Relaxed structures from a DFT study of Cu on Zn's site next to F on O's site in ZnO (P63mc)

They can include metastable forms, forms that only their symmetry keeps from distorting, and reference structures, such as a clean host or a free molecule. Many lattices were held, and may come from another functional. Learned potentials proposed many of the starting structures, and made any amorphous part.

A supercell with the defect (1 Cu, 1 F, 69 O and 69 Zn atoms, charge +1, net moment 1 μB), relaxed in HSE06:
140
Lattice="0 11.2078 -5.2115 8.0885 -8.4059 -5.2115 -8.0885 -8.4059 -5.2115" pbc="T T T"
O 0 -3.728 -13.66
O 0 -9.347 -13.649
Zn -0.016 -7.482 -13.034
Zn -1.613 -4.671 -13.035
Zn 1.619 -4.648 -13.029
Zn -3.22 -1.88 -13.046
Zn 0.006 -1.859 -13.025
Zn 3.236 -1.858 -13.018
O 0.005 -13.05 -11.06
O 1.623 -10.266 -11.052
O 0.007 -7.468 -11.067
O 3.22 -7.462 -11.099
O -1.606 -4.671 -11.058
O 1.619 -4.674 -11.061
O -3.221 -1.872 -11.063
F -4.759 0.88 -11.098
O -1.609 0.925 -11.061
O 1.618 0.926 -11.056
O 4.833 0.918 -11.055
O -1.615 -10.267 -11.049
O -3.233 -7.463 -11.047
O 0.005 -1.868 -11.049
O 3.231 -1.875 -11.043
Zn -0.018 -14.89 -10.418
Zn -1.618 -12.133 -10.43
Zn 1.628 -12.13 -10.421
Zn 0.006 -9.334 -10.428
Zn -1.607 -6.535 -10.431
Zn 1.617 -6.536 -10.421
Zn -3.219 -3.754 -10.431
Zn 0.008 -3.735 -10.424
Zn 3.231 -3.738 -10.413
Zn -4.851 -1.097 -10.389
Zn -1.604 -0.941 -10.418
Zn 1.621 -0.937 -10.412
Zn 4.845 -0.946 -10.413
Zn 0.021 1.864 -10.425
Zn 3.225 1.863 -10.42
Zn 6.416 1.858 -10.419
Zn -3.094 1.95 -10.385
Cu -6.824 2.073 -10.401
O 0.005 -9.335 -8.45
O 3.236 -9.333 -8.456
O -1.609 -6.529 -8.451
O -6.466 -3.73 -8.457
O -3.235 -3.721 -8.454
O -4.86 -0.921 -8.461
O -6.507 1.891 -8.538
O -3.249 1.869 -8.458
O -1.623 4.664 -8.452
O 4.857 4.663 -8.452
O -1.615 -12.14 -8.45
O 1.621 -12.14 -8.446
O -3.226 -9.33 -8.439
O -4.848 -6.529 -8.446
O 1.622 -6.537 -8.448
O 4.853 -6.545 -8.449
O 0.003 -3.73 -8.446
O 3.235 -3.734 -8.432
O 6.47 -3.738 -8.445
O -1.621 -0.93 -8.444
O 1.617 -0.933 -8.43
O 4.847 -0.937 -8.432
O -0.012 1.861 -8.447
O 3.228 1.864 -8.442
O 6.464 1.865 -8.448
O -4.846 4.675 -8.436
O 1.615 4.658 -8.449
Zn -4.886 0.954 -7.864
Zn -1.6 -10.277 -7.832
Zn 1.623 -10.271 -7.824
Zn 4.842 -10.275 -7.824
Zn -3.225 -7.451 -7.835
Zn 0.004 -7.469 -7.821
Zn 3.235 -7.472 -7.815
Zn -4.848 -4.657 -7.823
Zn -1.617 -4.66 -7.826
Zn 1.614 -4.671 -7.819
Zn 4.853 -4.676 -7.824
Zn -6.476 -1.873 -7.807
Zn -3.232 -1.861 -7.809
Zn -0.003 -1.866 -7.813
Zn 3.23 -1.869 -7.798
Zn 6.464 -1.874 -7.815
Zn -1.622 0.929 -7.803
Zn 1.61 0.935 -7.812
Zn 4.844 0.933 -7.816
Zn -3.236 3.744 -7.801
Zn -0.005 3.729 -7.823
Zn 3.238 3.732 -7.826
Zn -1.627 6.531 -7.817
Zn 1.607 6.52 -7.837
O -3.229 -7.461 -5.852
O 1.613 6.528 -5.854
O -0.002 -7.478 -5.841
O 3.241 -7.478 -5.838
O 6.493 -7.484 -5.837
O -6.436 -7.414 -5.813
O -4.844 -4.652 -5.846
O -1.62 -4.659 -5.846
O 1.613 -4.677 -5.837
O 4.862 -4.679 -5.841
O -3.238 -1.854 -5.839
O -0.003 -1.865 -5.829
O 3.231 -1.868 -5.801
O -1.625 0.934 -5.832
O 1.614 0.938 -5.827
O -3.245 3.727 -5.833
O -0.009 3.729 -5.843
O 3.24 3.742 -5.844
O -1.631 6.522 -5.839
O -0.032 9.282 -5.812
Zn -4.811 -6.497 -5.19
Zn -1.598 -6.515 -5.217
Zn 1.62 -6.548 -5.217
Zn 4.86 -6.548 -5.219
Zn 3.238 -3.76 -5.234
Zn -3.231 -3.719 -5.212
Zn 0 -3.736 -5.217
Zn -4.855 -0.915 -5.221
Zn -1.621 -0.932 -5.202
Zn 1.601 -0.923 -5.212
Zn 4.867 -0.92 -5.229
Zn -3.253 1.859 -5.217
Zn -0.009 1.867 -5.205
Zn 3.236 1.875 -5.218
Zn 1.609 4.643 -5.222
Zn -1.628 4.656 -5.21
Zn -0.013 7.416 -5.193
O 3.236 -3.75 -3.232
O -3.236 -3.736 -3.235
O -0.004 -3.744 -3.233
O -1.614 -0.939 -3.219
O 1.608 -0.928 -3.195
O 0.007 1.868 -3.222
Zn 3.243 -1.874 -2.797
Zn -0.015 -1.891 -2.608
Zn -1.618 0.935 -2.609
Zn 1.631 0.959 -2.608
Zn 0.003 3.745 -2.614
